Relaxed structures from a DFT study of a free-standing 1.76 nm thick (111) film of Rh (Fm-3m); 8 atomic layers, with 8 O atoms/nm² adsorbed in an ordered layer on the top face

They can include metastable forms, forms that only their symmetry keeps from distorting, and reference structures, such as a clean host or a free molecule. Many lattices were held, and may come from another functional.

A film (1 O and 16 Rh atoms), relaxed in PBEsol:
17
Lattice="4.0353 2.3298 0 -1.3451 2.3298 0 0 0 30.4" pbc="T T F"
Rh -0.003 3.099 7.632
Rh 2.686 3.099 7.635
Rh 1.345 2.325 9.762
Rh 2.691 4.656 9.765
Rh 0 1.55 11.922
Rh 1.345 3.88 11.923
Rh 1.34 0.777 14.106
Rh 2.691 3.11 14.108
Rh 0 0.012 16.282
Rh 1.345 2.342 16.279
Rh 0.008 1.575 18.459
Rh 2.698 1.575 18.459
Rh 1.346 0.798 20.647
Rh 2.697 3.131 20.589
Rh 4.01 2.34 22.805
Rh 1.274 2.316 22.881
O 2.705 1.589 24.044

A film (1 O and 16 Rh atoms), relaxed in r2SCAN:
17
Lattice="4.0353 2.3298 0 -1.3451 2.3298 0 0 0 30.4" pbc="T T F"
Rh 0.045 3.118 7.581
Rh 2.736 3.119 7.577
Rh -1.299 2.342 9.73
Rh 1.393 2.343 9.734
Rh 0.047 1.566 11.912
Rh 1.393 3.896 11.911
Rh 0.048 3.12 14.12
Rh 2.732 3.116 14.119
Rh -1.296 2.344 16.316
Rh 1.396 2.345 16.316
Rh 0.064 1.576 18.514
Rh 1.409 3.905 18.516
Rh 0.058 3.126 20.666
Rh 2.745 3.123 20.73
Rh 1.373 2.332 22.912
Rh 2.665 4.631 22.991
O 0.064 1.576 24.153

A film (1 O and 16 Rh atoms, net moment 0.8 μB), relaxed in r2SCAN:
17
Lattice="4.0353 2.3298 0 -1.3451 2.3298 0 0 0 30.4" pbc="T T F"
Rh 0.045 3.118 7.579
Rh 2.736 3.118 7.575
Rh -1.299 2.342 9.73
Rh 1.393 2.343 9.734
Rh 0.047 1.566 11.914
Rh 1.393 3.896 11.913
Rh 0.049 3.12 14.12
Rh 2.733 3.117 14.119
Rh -1.295 2.344 16.316
Rh 1.396 2.345 16.316
Rh 0.064 1.576 18.514
Rh 1.408 3.905 18.516
Rh 0.058 3.125 20.667
Rh 2.744 3.123 20.731
Rh 1.373 2.332 22.912
Rh 2.665 4.631 22.991
O 0.064 1.576 24.153

A film (1 O and 16 Rh atoms), relaxed in PBEsol:
17
Lattice="4.0353 2.3298 0 -1.3451 2.3298 0 0 0 30.4" pbc="T T F"
Rh 1.259 0.737 7.674
Rh 2.604 3.066 7.672
Rh 1.261 2.29 9.804
Rh 3.95 2.29 9.805
Rh -0.088 1.512 11.966
Rh 2.602 1.512 11.963
Rh 1.262 0.738 14.146
Rh 2.604 3.066 14.152
Rh 1.263 2.292 16.323
Rh 3.952 2.291 16.326
Rh -0.089 1.511 18.494
Rh 2.604 1.513 18.517
Rh 1.255 0.734 20.626
Rh 2.598 3.063 20.696
Rh 3.963 2.297 22.838
Rh 1.332 2.331 22.931
O 1.225 0.717 24.071

A film (1 O and 16 Rh atoms), relaxed in r2SCAN:
17
Lattice="4.0353 2.3298 0 -1.3451 2.3298 0 0 0 30.4" pbc="T T F"
Rh 1.261 0.738 7.591
Rh 2.604 3.066 7.59
Rh 1.261 2.291 9.743
Rh 3.95 2.29 9.745
Rh -0.088 1.512 11.924
Rh 2.602 1.512 11.922
Rh 1.262 0.738 14.126
Rh 2.602 3.065 14.137
Rh 1.262 2.291 16.327
Rh 3.952 2.291 16.334
Rh -0.094 1.509 18.516
Rh 2.599 1.51 18.545
Rh 1.251 0.732 20.673
Rh 2.594 3.061 20.747
Rh 3.968 2.301 22.913
Rh 1.338 2.335 23.014
O 1.232 0.721 24.158

A film (1 O and 16 Rh atoms, net moment 0.8 μB), relaxed in r2SCAN:
17
Lattice="4.0353 2.3298 0 -1.3451 2.3298 0 0 0 30.4" pbc="T T F"
Rh 1.261 0.737 7.589
Rh 2.604 3.066 7.588
Rh 1.261 2.291 9.744
Rh 3.949 2.29 9.745
Rh -0.088 1.512 11.927
Rh 2.602 1.512 11.924
Rh 1.262 0.738 14.125
Rh 2.603 3.065 14.135
Rh 1.262 2.291 16.327
Rh 3.952 2.291 16.334
Rh -0.094 1.509 18.517
Rh 2.598 1.51 18.545
Rh 1.251 0.732 20.673
Rh 2.594 3.06 20.747
Rh 3.968 2.301 22.912
Rh 1.338 2.335 23.014
O 1.233 0.721 24.158
